Relaxed structures from a DFT study of O at the coincidence interface of Rh(111) with β-Si3N4(0001)

They can include metastable forms and reference structures, such as a clean host or a free molecule. Learned potentials proposed many of the starting structures, and made any amorphous part.

A slab (N96ORh125Si72), relaxed in r2SCAN with the first 67 atoms held:
294
Lattice="13.4368 0 0 -6.7184 11.6366 0 0 0 34" pbc="T T F"
N 11.208 1.063 15.329
N 2.041 1.396 15.323
N 6.912 1.42 15.329
N 4.489 4.951 15.323
N 0.187 5.293 15.323
N 8.804 5.268 15.328
N -2.246 8.872 15.328
N 6.876 9.137 15.328
N 2.033 9.157 15.329
Si 5.164 1.599 15.392
Si -1.199 2.487 15.392
Si 9.484 3.669 15.429
Si -1.53 5.523 15.445
Si 5.546 6.323 15.445
Si 2.751 7.554 15.392
Si 5.152 9.348 15.429
Si -1.201 10.26 15.429
Si -4.018 11.432 15.445
N -2.229 3.907 15.501
N 4.496 7.736 15.501
N -2.269 11.634 15.501
N 2.239 3.88 16.629
N 8.957 0.001 16.717
Si 1.521 2.249 16.732
N -0.155 2.424 16.71
N 4.697 2.535 16.71
Si 4.01 4.074 16.732
Si 1.185 5.317 16.732
N 2.175 6.682 16.71
N -4.48 7.759 16.713
Si 10.708 0.245 16.761
Si 7.87 1.396 16.761
N 9.006 2.753 16.848
Si 8.342 6.039 16.802
N 6.59 6.101 16.846
N -1.86 6.539 16.846
Si -2.683 8.087 16.802
Si 7.775 9.151 16.802
Si 1.574 9.999 16.761
N 4.597 10.22 16.848
N -0.169 10.304 16.848
N -4.733 10.638 16.846
Rh 6.217 4.757 18.527
Rh -0.51 6.887 18.527
Rh -5.709 11.633 18.527
Rh 10.272 2.327 18.563
Rh 8.904 4.658 18.646
Rh -1.767 9.263 18.646
Rh 3.595 9.336 18.563
Rh 6.298 9.356 18.646
Rh -0.433 11.614 18.563
Rh -0.466 2.344 18.696
Rh 4.921 2.306 18.696
Rh 2.261 6.99 18.696
Rh 3.647 0.03 18.823
Rh 8.957 0.001 18.842
Rh 11.728 0.05 18.779
Rh 7.529 2.376 18.779
Rh -1.799 4.586 18.823
Rh -3.114 6.835 18.813
Rh 4.869 7.025 18.823
Rh 7.474 7.038 18.813
Rh 0.896 9.214 18.779
Rh -4.362 9.404 18.813
Rh 2.267 2.317 18.878
Rh 0.871 4.637 18.878
Rh 3.578 4.686 18.878
O 12.302 1.126 5.839
N -2.218 3.906 6.486
N 4.482 7.756 6.499
N -2.234 11.629 6.499
N 10.972 1.162 6.732
N 2.062 1.438 6.709
N 6.943 1.407 6.707
N 4.468 4.92 6.703
N 0.231 5.294 6.704
N 8.749 5.284 6.719
N -2.25 8.79 6.705
N 6.953 9.149 6.705
N 2.031 9.186 6.708
Si -1.319 2.429 6.814
Si 2.791 0.036 6.945
Si 5.36 1.441 6.945
Si 9.539 3.909 6.95
Si -1.353 5.34 6.944
Si 5.295 6.268 6.949
Si 2.789 7.796 6.944
Si 5.373 9.194 6.934
Si -1.432 10.143 6.946
Si 10.662 0.155 8.124
Si 7.925 1.422 8.07
Si 1.527 2.275 8.065
N -0.243 2.48 8.148
N 2.239 3.877 8.103
Si 3.979 4.061 8.065
Si 1.213 5.293 8.068
Si 8.252 6.147 8.07
N 8.961 7.749 8.105
Si -2.737 7.938 8.072
Si 7.938 9.166 8.069
Si 1.513 10.025 8.07
N 4.691 10.197 8.145
N 2.22 11.626 8.12
N 4.673 2.422 8.161
N 9.032 2.815 8.168
N -2.043 6.305 8.17
N 6.483 6.381 8.167
N 2.293 6.711 8.162
N -0.245 10.255 8.167
N -4.428 10.587 8.165
N 4.479 0.001 9.572
N 11.216 0.993 9.587
N 1.965 1.414 9.586
N 6.963 1.473 9.588
Si 5.214 1.615 9.628
Si -1.211 2.439 9.602
Si 9.438 3.707 9.636
N -2.239 3.882 9.57
N 4.506 4.877 9.585
N 0.245 5.346 9.585
N 8.683 5.29 9.593
Si -1.504 5.493 9.638
Si 5.511 6.315 9.636
Si 2.717 7.588 9.628
N 4.483 7.767 9.563
N -2.214 8.753 9.591
N 1.964 9.174 9.587
N 6.968 9.226 9.587
Si 5.226 9.374 9.632
Si -1.215 10.193 9.638
Si -4.005 11.466 9.636
N 8.957 -0.001 11.041
Si 10.7 0.186 11.036
Si 7.926 1.421 11.028
Si 1.521 2.272 11.023
N -0.233 2.45 11.039
N 2.237 3.878 11.04
Si 3.984 4.066 11.026
Si 1.205 5.297 11.026
Si 8.246 6.151 11.032
N 8.957 7.756 11.044
Si -2.735 7.944 11.033
Si 7.926 9.175 11.033
Si 1.524 10.033 11.028
N 4.706 2.458 11.052
N 8.96 2.847 11.065
N -2.01 6.338 11.067
N 6.493 6.333 11.066
N 2.241 6.726 11.051
N -0.229 10.212 11.064
N 4.71 10.217 11.058
N -4.482 10.604 11.066
N 4.474 0 12.518
N 11.214 1.025 12.475
N 1.991 1.407 12.472
N 6.943 1.444 12.474
Si 5.189 1.607 12.495
Si -1.203 2.463 12.489
Si 9.452 3.693 12.513
N -2.24 3.885 12.518
N 4.501 4.905 12.473
N 0.221 5.327 12.473
N 8.718 5.29 12.48
Si -1.53 5.494 12.52
Si 5.521 6.336 12.519
Si 2.733 7.571 12.495
N 4.482 7.758 12.515
N -2.224 8.787 12.48
N 1.996 9.171 12.473
N 6.94 9.199 12.478
Si 5.191 9.363 12.511
Si -1.207 10.22 12.513
Si -3.994 11.446 12.519
N 8.957 0.001 13.942
Si 10.706 0.185 13.913
Si 7.924 1.424 13.912
Si 1.522 2.269 13.907
N -0.227 2.454 13.922
N 4.707 2.458 13.925
N 2.239 3.88 13.928
Si 3.991 4.066 13.908
Si 1.202 5.304 13.908
Si 8.258 6.146 13.924
N 2.236 6.728 13.925
N -4.48 7.759 13.948
Si -2.733 7.96 13.924
Si 7.91 9.171 13.924
Si 1.523 10.032 13.912
N 8.963 2.843 13.957
N 6.508 6.32 13.963
N -2.008 6.358 13.964
N -0.225 10.221 13.956
N 4.698 10.212 13.954
N -4.502 10.599 13.964
Rh 11.618 1.544 20.849
Rh 2.249 8.556 20.85
Rh 0.89 1.524 20.923
Rh 6.286 1.527 20.851
Rh 4.947 3.885 20.922
Rh 0.877 6.217 20.922
Rh 8.921 6.185 20.914
Rh -3.104 8.508 20.913
Rh 4.916 8.554 20.949
Rh 7.617 8.569 20.913
Rh 3.631 1.54 20.979
Rh 8.952 1.556 20.959
Rh -0.479 3.837 20.98
Rh 2.239 3.872 21.032
Rh 7.598 3.89 20.964
Rh 10.287 3.852 20.952
Rh -1.786 6.184 20.962
Rh 3.565 6.249 20.979
Rh 6.25 6.205 20.964
Rh -0.454 8.508 20.964
Rh 0.889 10.849 20.958
Rh -4.467 10.873 20.963
Rh -1.767 10.855 20.953
Rh 3.593 10.857 20.961
Rh 6.292 10.863 20.966
Rh -0.441 0.771 23.134
Rh 2.244 0.773 23.149
Rh 4.942 0.772 23.141
Rh 7.616 0.775 23.129
Rh 10.303 0.767 23.128
Rh 6.266 3.104 23.134
Rh 8.947 3.104 23.144
Rh 11.637 3.083 23.143
Rh -0.449 5.42 23.149
Rh 4.921 5.428 23.149
Rh 10.289 5.416 23.131
Rh 0.89 7.746 23.134
Rh 3.574 7.767 23.141
Rh 6.268 7.768 23.129
Rh 8.957 7.752 23.093
Rh -3.122 10.074 23.132
Rh -0.45 10.068 23.145
Rh 2.234 10.079 23.13
Rh 4.938 10.086 23.146
Rh 0.886 3.099 23.167
Rh 3.585 3.09 23.167
Rh 2.244 5.433 23.165
Rh 7.595 5.434 23.152
Rh -1.791 7.733 23.152
Rh -5.806 10.091 23.155
Rh -0.458 2.318 25.312
Rh 2.241 2.321 25.339
Rh 4.934 2.315 25.312
Rh 7.611 2.316 25.324
Rh 10.294 2.318 25.305
Rh -1.798 4.643 25.324
Rh 0.894 4.646 25.339
Rh 3.58 4.65 25.337
Rh 6.268 4.643 25.323
Rh 8.954 4.648 25.319
Rh -3.144 6.972 25.299
Rh -0.443 6.977 25.324
Rh 2.241 6.987 25.311
Rh 4.925 6.983 25.324
Rh 7.614 6.986 25.298
Rh -4.472 9.298 25.301
Rh -1.789 9.3 25.321
Rh 0.9 9.304 25.324
Rh 3.584 9.31 25.305
Rh 6.272 9.305 25.321
Rh -5.828 11.635 25.324
Rh -3.129 11.627 25.325
Rh -0.443 11.628 25.305
Rh 2.239 11.63 25.312
Rh 4.924 11.635 25.325
Rh 0.895 1.548 27.476
Rh 3.587 1.544 27.48
Rh 6.271 1.544 27.472
Rh 8.955 1.545 27.471
Rh 11.64 1.551 27.472
Rh -0.455 3.873 27.481
Rh 2.239 3.876 27.493
Rh 4.927 3.875 27.476
Rh 7.612 3.878 27.478
Rh 10.299 3.877 27.476
Rh -1.791 6.205 27.461
Rh 0.896 6.205 27.474
Rh 3.584 6.209 27.48
Rh 6.272 6.202 27.461
Rh 8.956 6.206 27.461
Rh -3.138 8.528 27.462
Rh -0.449 8.528 27.479
Rh 2.243 8.533 27.472
Rh 4.927 8.532 27.476
Rh 7.617 8.529 27.463
Rh -4.482 10.858 27.462
Rh -1.791 10.856 27.476
Rh 0.899 10.858 27.472
Rh 3.581 10.862 27.472
Rh 6.271 10.859 27.478

A slab (N96ORh124Si72), relaxed in r2SCAN with the first 67 atoms held:
293
Lattice="13.4368 0 0 -6.7184 11.6366 0 0 0 34" pbc="T T F"
N 11.208 1.063 15.329
N 2.041 1.396 15.323
N 6.912 1.42 15.329
N 4.489 4.951 15.323
N 0.187 5.293 15.323
N 8.804 5.268 15.328
N -2.246 8.872 15.328
N 6.876 9.137 15.328
N 2.033 9.157 15.329
Si 5.164 1.599 15.392
Si -1.199 2.487 15.392
Si 9.484 3.669 15.429
Si -1.53 5.523 15.445
Si 5.546 6.323 15.445
Si 2.751 7.554 15.392
Si 5.152 9.348 15.429
Si -1.201 10.26 15.429
Si -4.018 11.432 15.445
N -2.229 3.907 15.501
N 4.496 7.736 15.501
N -2.269 11.634 15.501
N 2.239 3.88 16.629
N 8.957 0.001 16.717
Si 1.521 2.249 16.732
N -0.155 2.424 16.71
N 4.697 2.535 16.71
Si 4.01 4.074 16.732
Si 1.185 5.317 16.732
N 2.175 6.682 16.71
N -4.48 7.759 16.713
Si 10.708 0.245 16.761
Si 7.87 1.396 16.761
N 9.006 2.753 16.848
Si 8.342 6.039 16.802
N 6.59 6.101 16.846
N -1.86 6.539 16.846
Si -2.683 8.087 16.802
Si 7.775 9.151 16.802
Si 1.574 9.999 16.761
N 4.597 10.22 16.848
N -0.169 10.304 16.848
N -4.733 10.638 16.846
Rh 6.217 4.757 18.527
Rh -0.51 6.887 18.527
Rh -5.709 11.633 18.527
Rh 10.272 2.327 18.563
Rh 8.904 4.658 18.646
Rh -1.767 9.263 18.646
Rh 3.595 9.336 18.563
Rh 6.298 9.356 18.646
Rh -0.433 11.614 18.563
Rh -0.466 2.344 18.696
Rh 4.921 2.306 18.696
Rh 2.261 6.99 18.696
Rh 3.647 0.03 18.823
Rh 8.957 0.001 18.842
Rh 11.728 0.05 18.779
Rh 7.529 2.376 18.779
Rh -1.799 4.586 18.823
Rh -3.114 6.835 18.813
Rh 4.869 7.025 18.823
Rh 7.474 7.038 18.813
Rh 0.896 9.214 18.779
Rh -4.362 9.404 18.813
Rh 2.267 2.317 18.878
Rh 0.871 4.637 18.878
Rh 3.578 4.686 18.878
N 4.478 -0.001 6.501
N -2.242 3.881 6.501
N 4.48 7.76 6.501
N 11.189 1.039 6.701
N 2.023 1.425 6.703
N 6.942 1.415 6.701
N 4.473 4.921 6.703
N 0.22 5.295 6.703
N 8.74 5.308 6.708
N -2.248 8.797 6.708
N 2.022 9.186 6.701
N 6.943 9.172 6.708
Si 5.361 1.446 6.943
Si 12.006 2.394 6.943
Si 2.786 7.801 6.943
Si 2.787 0.04 6.952
Si 9.503 3.922 6.95
Si -1.36 5.325 6.952
Si 5.29 6.274 6.952
Si 5.361 9.204 6.95
Si -1.43 10.15 6.95
N 8.957 0.001 8.095
Si 10.698 0.184 8.064
Si 7.929 1.417 8.064
Si 1.528 2.28 8.064
N 2.239 3.88 8.096
Si 3.98 4.064 8.064
Si 1.209 5.296 8.064
Si 8.245 6.16 8.071
N -4.48 7.759 8.103
Si -2.739 7.942 8.071
Si 7.929 9.175 8.071
Si 1.527 10.039 8.064
N 4.666 2.42 8.159
N -0.239 2.508 8.159
N 9.008 2.833 8.166
N -2.054 6.299 8.169
N 6.48 6.388 8.169
N 2.29 6.712 8.159
N 4.666 10.178 8.166
N -0.239 10.266 8.166
N -4.428 10.59 8.169
N 4.478 0.001 9.572
N 11.226 0.994 9.583
N 1.965 1.417 9.584
N 6.963 1.469 9.583
Si 5.214 1.614 9.627
Si -1.211 2.436 9.627
Si 9.432 3.711 9.636
N -2.241 3.88 9.572
N 4.508 4.875 9.584
N 0.243 5.348 9.584
N 8.683 5.297 9.59
Si -1.506 5.494 9.639
Si 5.509 6.316 9.639
Si 2.714 7.59 9.627
N 4.479 7.759 9.572
N -2.211 8.752 9.59
N 1.964 9.177 9.583
N 6.962 9.227 9.59
Si 5.214 9.372 9.636
Si -1.211 10.194 9.636
Si -4.005 11.467 9.639
N 8.957 0.001 11.034
Si 10.702 0.186 11.025
Si 7.925 1.42 11.025
Si 1.527 2.274 11.025
N 2.239 3.88 11.037
Si 3.985 4.066 11.025
Si 1.204 5.299 11.025
Si 8.246 6.154 11.033
N -4.48 7.759 11.044
Si -2.735 7.946 11.033
Si 7.923 9.177 11.033
Si 1.526 10.034 11.025
N -0.227 2.454 11.05
N 4.707 2.458 11.05
N 8.956 2.85 11.064
N -2.013 6.338 11.067
N 6.493 6.333 11.067
N 2.237 6.729 11.05
N -0.228 10.212 11.064
N 4.706 10.215 11.064
N -4.483 10.606 11.067
N 4.475 -0.001 12.518
N 11.214 1.024 12.472
N 1.995 1.408 12.472
N 6.943 1.444 12.472
Si 5.189 1.607 12.495
Si -1.205 2.461 12.495
Si 9.451 3.693 12.513
N -2.24 3.884 12.518
N 4.502 4.905 12.472
N 0.22 5.327 12.472
N 8.719 5.291 12.48
Si -1.53 5.494 12.521
Si 5.521 6.337 12.521
Si 2.732 7.572 12.495
N 4.481 7.757 12.518
N -2.224 8.787 12.48
N 1.996 9.172 12.472
N 6.939 9.199 12.48
Si 5.189 9.364 12.513
Si -1.205 10.22 12.513
Si -3.993 11.446 12.521
N 8.957 0.001 13.94
Si 10.706 0.185 13.911
Si 7.924 1.424 13.911
Si 1.523 2.269 13.908
N -0.227 2.453 13.924
N 4.707 2.458 13.924
N 2.239 3.88 13.927
Si 3.992 4.066 13.908
Si 1.202 5.305 13.908
Si 8.258 6.146 13.924
N 2.236 6.729 13.924
N -4.48 7.759 13.947
Si -2.733 7.96 13.924
Si 7.91 9.171 13.924
Si 1.524 10.032 13.911
N 8.962 2.843 13.956
N 6.509 6.32 13.964
N -2.009 6.358 13.964
N -0.225 10.221 13.956
N 4.698 10.213 13.956
N -4.502 10.599 13.964
Rh 11.62 1.545 20.845
Rh 2.249 8.556 20.849
Rh 0.899 1.524 20.931
Rh 6.286 1.528 20.85
Rh 4.949 3.884 20.92
Rh 10.287 3.853 20.947
Rh 0.88 6.223 20.921
Rh 8.921 6.185 20.911
Rh -3.103 8.512 20.911
Rh 4.917 8.556 20.946
Rh 7.619 8.57 20.912
Rh 3.637 1.538 20.98
Rh 8.946 1.553 20.964
Rh -0.48 3.835 20.973
Rh 2.241 3.873 21.028
Rh 7.598 3.894 20.96
Rh -1.786 6.193 20.97
Rh 3.565 6.25 20.978
Rh 6.25 6.206 20.961
Rh -0.453 8.513 20.97
Rh 0.887 10.848 20.961
Rh -4.461 10.87 20.965
Rh -1.764 10.854 20.965
Rh 3.591 10.854 20.959
Rh 6.296 10.862 20.959
Rh -0.437 0.77 23.134
Rh 2.245 0.774 23.143
Rh 7.621 0.776 23.127
Rh 10.317 0.774 23.104
Rh 6.266 3.103 23.13
Rh 8.947 3.106 23.142
Rh 11.638 3.085 23.139
Rh -0.448 5.407 23.125
Rh 4.921 5.428 23.143
Rh 7.595 5.436 23.149
Rh 10.289 5.418 23.13
Rh 0.885 7.744 23.141
Rh -4.476 7.755 23.089
Rh 3.572 7.769 23.136
Rh 6.268 7.77 23.125
Rh -3.115 10.074 23.145
Rh 2.234 10.087 23.135
Rh 4.939 10.088 23.14
Rh 4.947 0.766 23.156
Rh 0.892 3.1 23.167
Rh 3.587 3.086 23.165
Rh 2.243 5.433 23.162
Rh -1.787 7.731 23.152
Rh -5.8 10.094 23.152
Rh -0.452 10.072 23.157
Rh 0.889 0.005 25.32
Rh 11.633 0.003 25.308
Rh -0.463 2.323 25.307
Rh 2.236 2.319 25.334
Rh 4.934 2.305 25.317
Rh 7.61 2.311 25.317
Rh 10.291 2.317 25.296
Rh 3.578 4.65 25.326
Rh 6.267 4.644 25.313
Rh 8.955 4.648 25.308
Rh -1.798 4.652 25.315
Rh 0.886 4.654 25.326
Rh -3.14 6.977 25.291
Rh -0.446 6.987 25.332
Rh 2.239 6.989 25.305
Rh 4.924 6.984 25.316
Rh 7.613 6.99 25.287
Rh -4.461 9.306 25.302
Rh 0.893 9.309 25.314
Rh 3.581 9.314 25.297
Rh 6.273 9.31 25.309
Rh 2.235 11.63 25.323
Rh -1.779 9.321 25.367
Rh -3.105 11.615 25.366
Rh -0.453 11.61 25.356
Rh 6.266 6.204 27.448
Rh -3.198 8.504 27.442
Rh -4.507 10.864 27.434
Rh 8.95 1.539 27.462
Rh 0.886 1.552 27.469
Rh 3.567 1.56 27.453
Rh 6.27 1.607 27.453
Rh 11.639 1.559 27.463
Rh -0.465 3.874 27.472
Rh 2.232 3.885 27.48
Rh 4.923 3.885 27.471
Rh 7.617 3.893 27.469
Rh 10.296 3.878 27.465
Rh -1.788 6.217 27.451
Rh 0.891 6.215 27.466
Rh 3.587 6.202 27.473
Rh 8.947 6.198 27.452
Rh 2.303 8.503 27.458
Rh 4.937 8.534 27.468
Rh 7.606 8.53 27.459
Rh 3.574 10.864 27.463
Rh 6.256 10.86 27.468
Rh -0.487 8.503 27.567
Rh 0.906 10.905 27.563
O -0.218 9.954 28.713

A slab (N96ORh125Si72), relaxed in r2SCAN with the first 67 atoms held:
294
Lattice="13.4368 0 0 -6.7184 11.6366 0 0 0 34" pbc="T T F"
N 11.208 1.063 15.329
N 2.041 1.396 15.323
N 6.912 1.42 15.329
N 4.489 4.951 15.323
N 0.187 5.293 15.323
N 8.804 5.268 15.328
N -2.246 8.872 15.328
N 6.876 9.137 15.328
N 2.033 9.157 15.329
Si 5.164 1.599 15.392
Si -1.199 2.487 15.392
Si 9.484 3.669 15.429
Si -1.53 5.523 15.445
Si 5.546 6.323 15.445
Si 2.751 7.554 15.392
Si 5.152 9.348 15.429
Si -1.201 10.26 15.429
Si -4.018 11.432 15.445
N -2.229 3.907 15.501
N 4.496 7.736 15.501
N -2.269 11.634 15.501
N 2.239 3.88 16.629
N 8.957 0.001 16.717
Si 1.521 2.249 16.732
N -0.155 2.424 16.71
N 4.697 2.535 16.71
Si 4.01 4.074 16.732
Si 1.185 5.317 16.732
N 2.175 6.682 16.71
N -4.48 7.759 16.713
Si 10.708 0.245 16.761
Si 7.87 1.396 16.761
N 9.006 2.753 16.848
Si 8.342 6.039 16.802
N 6.59 6.101 16.846
N -1.86 6.539 16.846
Si -2.683 8.087 16.802
Si 7.775 9.151 16.802
Si 1.574 9.999 16.761
N 4.597 10.22 16.848
N -0.169 10.304 16.848
N -4.733 10.638 16.846
Rh 6.217 4.757 18.527
Rh -0.51 6.887 18.527
Rh -5.709 11.633 18.527
Rh 10.272 2.327 18.563
Rh 8.904 4.658 18.646
Rh -1.767 9.263 18.646
Rh 3.595 9.336 18.563
Rh 6.298 9.356 18.646
Rh -0.433 11.614 18.563
Rh -0.466 2.344 18.696
Rh 4.921 2.306 18.696
Rh 2.261 6.99 18.696
Rh 3.647 0.03 18.823
Rh 8.957 0.001 18.842
Rh 11.728 0.05 18.779
Rh 7.529 2.376 18.779
Rh -1.799 4.586 18.823
Rh -3.114 6.835 18.813
Rh 4.869 7.025 18.823
Rh 7.474 7.038 18.813
Rh 0.896 9.214 18.779
Rh -4.362 9.404 18.813
Rh 2.267 2.317 18.878
Rh 0.871 4.637 18.878
Rh 3.578 4.686 18.878
O 4.881 10.286 5.329
N -2.235 3.923 6.498
N 4.48 7.762 6.518
N -2.245 11.634 6.508
Si 5.28 9.434 6.588
N 2.039 1.432 6.715
N 6.933 1.413 6.712
N 4.53 4.917 6.729
N 0.229 5.303 6.709
N 8.746 5.314 6.721
N -2.248 8.798 6.719
N 1.97 9.157 6.723
N 11.099 1.149 6.751
N 6.923 9.119 6.758
Si 2.776 0.03 6.943
Si 5.351 1.449 6.943
Si 12.017 2.437 6.933
Si 9.512 3.926 6.947
Si -1.352 5.355 6.941
Si 2.828 7.812 6.929
Si 5.277 6.324 6.958
Si -1.427 10.153 6.95
N 8.948 -0.001 8.109
Si 10.703 0.161 8.051
Si 7.931 1.418 8.063
Si 1.536 2.293 8.065
N 2.252 3.891 8.104
Si 3.998 4.075 8.068
Si 1.224 5.312 8.062
Si 8.238 6.16 8.077
N -4.472 7.755 8.131
Si -2.735 7.945 8.08
Si 7.913 9.16 8.09
Si 1.524 10.037 8.071
N 4.7 10.2 8.127
N 4.664 2.419 8.17
N -0.229 2.517 8.159
N 8.991 2.849 8.17
N -2.041 6.312 8.177
N 6.485 6.403 8.181
N 2.294 6.724 8.159
N -0.246 10.27 8.177
N -4.438 10.588 8.173
N 4.474 0.003 9.59
N 11.22 0.998 9.589
N 1.966 1.423 9.59
N 6.962 1.47 9.591
Si 5.215 1.615 9.628
Si -1.217 2.429 9.616
Si 9.431 3.713 9.634
N -2.24 3.882 9.579
N 4.516 4.881 9.599
N 8.685 5.3 9.602
N 0.248 5.351 9.588
Si -1.5 5.492 9.636
Si 5.508 6.334 9.639
Si 2.721 7.594 9.621
N 4.476 7.764 9.59
N -2.211 8.757 9.602
N 1.961 9.177 9.595
N 6.966 9.219 9.604
Si 5.215 9.385 9.557
Si -1.214 10.199 9.64
Si -4.011 11.47 9.636
N 8.96 0.002 11.049
Si 10.713 0.174 11.012
Si 7.929 1.42 11.022
Si 1.523 2.277 11.022
Si 3.989 4.069 11.024
Si 1.207 5.305 11.021
Si 8.244 6.156 11.033
Si -2.733 7.944 11.034
Si 7.918 9.179 11.032
Si 1.528 10.036 11.024
N 4.713 10.207 11.043
N -0.229 2.456 11.051
N 4.707 2.458 11.059
N 8.955 2.853 11.07
N 2.24 3.882 11.053
N -2.009 6.338 11.072
N 6.495 6.337 11.078
N 2.237 6.731 11.055
N -4.477 7.76 11.062
N -0.228 10.217 11.073
N -4.484 10.609 11.073
N 4.475 0.001 12.534
N 11.216 1.019 12.474
N 1.994 1.411 12.476
N 6.945 1.444 12.478
Si 5.191 1.607 12.494
Si -1.207 2.457 12.488
Si 9.452 3.694 12.51
N -2.24 3.883 12.531
N 4.502 4.906 12.48
N 0.221 5.327 12.477
N 8.721 5.292 12.487
Si -1.529 5.492 12.517
Si 5.52 6.341 12.519
Si 2.734 7.573 12.491
N 4.481 7.757 12.534
N -2.222 8.787 12.487
N 1.995 9.172 12.479
N 6.939 9.199 12.486
Si 5.187 9.366 12.489
Si -1.205 10.222 12.513
Si -3.993 11.448 12.517
Si 10.709 0.18 13.902
Si 7.927 1.424 13.905
Si 1.519 2.269 13.902
N -0.228 2.453 13.929
N 4.708 2.458 13.932
N 2.239 3.88 13.944
Si 3.994 4.064 13.903
Si 1.203 5.309 13.902
Si 8.256 6.147 13.919
N 2.236 6.73 13.931
Si -2.733 7.958 13.919
Si 7.909 9.174 13.918
Si 1.524 10.033 13.905
N 8.958 0.001 13.955
N 8.962 2.844 13.964
N 6.508 6.32 13.973
N -2.008 6.357 13.971
N -4.48 7.76 13.964
N -0.225 10.222 13.965
N 4.699 10.21 13.957
N -4.502 10.601 13.971
Rh 0.89 1.524 20.923
Rh 6.286 1.528 20.852
Rh 11.619 1.544 20.851
Rh 4.947 3.885 20.922
Rh 0.877 6.217 20.921
Rh 8.921 6.185 20.913
Rh -3.103 8.508 20.912
Rh 2.248 8.555 20.851
Rh 4.916 8.554 20.949
Rh 7.617 8.569 20.912
Rh 3.631 1.54 20.978
Rh 8.953 1.556 20.957
Rh -0.479 3.837 20.979
Rh 2.239 3.872 21.033
Rh 7.598 3.891 20.964
Rh 10.287 3.852 20.952
Rh -1.785 6.183 20.962
Rh 3.564 6.249 20.979
Rh 6.25 6.205 20.963
Rh -0.454 8.508 20.965
Rh 0.888 10.849 20.957
Rh -4.467 10.873 20.963
Rh -1.767 10.855 20.953
Rh 3.593 10.857 20.96
Rh 6.292 10.863 20.966
Rh -0.44 0.771 23.134
Rh 2.244 0.773 23.149
Rh 4.942 0.771 23.141
Rh 7.617 0.775 23.128
Rh 10.303 0.767 23.127
Rh 6.267 3.104 23.134
Rh 8.947 3.104 23.144
Rh 11.637 3.083 23.144
Rh -0.449 5.419 23.149
Rh 4.921 5.428 23.149
Rh 10.289 5.416 23.13
Rh 0.89 7.746 23.134
Rh 3.574 7.767 23.141
Rh 6.268 7.768 23.128
Rh 8.958 7.752 23.093
Rh -3.122 10.074 23.131
Rh -0.45 10.068 23.145
Rh 2.234 10.079 23.128
Rh 4.938 10.086 23.146
Rh 0.887 3.099 23.167
Rh 3.585 3.09 23.167
Rh 2.244 5.433 23.166
Rh 7.595 5.434 23.152
Rh -1.79 7.733 23.152
Rh -5.806 10.09 23.154
Rh -0.458 2.318 25.312
Rh 2.241 2.32 25.339
Rh 4.934 2.315 25.312
Rh 7.611 2.316 25.323
Rh 10.294 2.318 25.305
Rh -1.798 4.643 25.324
Rh 0.894 4.646 25.338
Rh 3.58 4.65 25.337
Rh 6.268 4.643 25.323
Rh 8.954 4.648 25.319
Rh -3.143 6.972 25.298
Rh -0.443 6.976 25.323
Rh 2.241 6.987 25.311
Rh 4.925 6.983 25.323
Rh 7.614 6.986 25.297
Rh -4.472 9.298 25.3
Rh -1.789 9.3 25.32
Rh 0.9 9.304 25.323
Rh 3.584 9.31 25.304
Rh 6.272 9.305 25.32
Rh -5.828 11.634 25.324
Rh -3.128 11.627 25.324
Rh -0.443 11.628 25.304
Rh 2.239 11.63 25.311
Rh 4.924 11.635 25.324
Rh 0.895 1.548 27.476
Rh 3.587 1.544 27.479
Rh 6.271 1.544 27.472
Rh 8.955 1.545 27.47
Rh 11.64 1.551 27.472
Rh -0.455 3.874 27.481
Rh 2.239 3.876 27.492
Rh 4.927 3.875 27.475
Rh 7.612 3.878 27.477
Rh 10.299 3.877 27.475
Rh -1.791 6.205 27.46
Rh 0.896 6.205 27.474
Rh 3.585 6.208 27.479
Rh 6.272 6.202 27.46
Rh 8.956 6.206 27.46
Rh -3.138 8.528 27.462
Rh -0.448 8.528 27.479
Rh 2.243 8.533 27.471
Rh 4.927 8.532 27.475
Rh 7.617 8.528 27.463
Rh -4.482 10.858 27.462
Rh -1.791 10.856 27.476
Rh 0.899 10.858 27.471
Rh 3.581 10.862 27.472
Rh 6.271 10.859 27.478
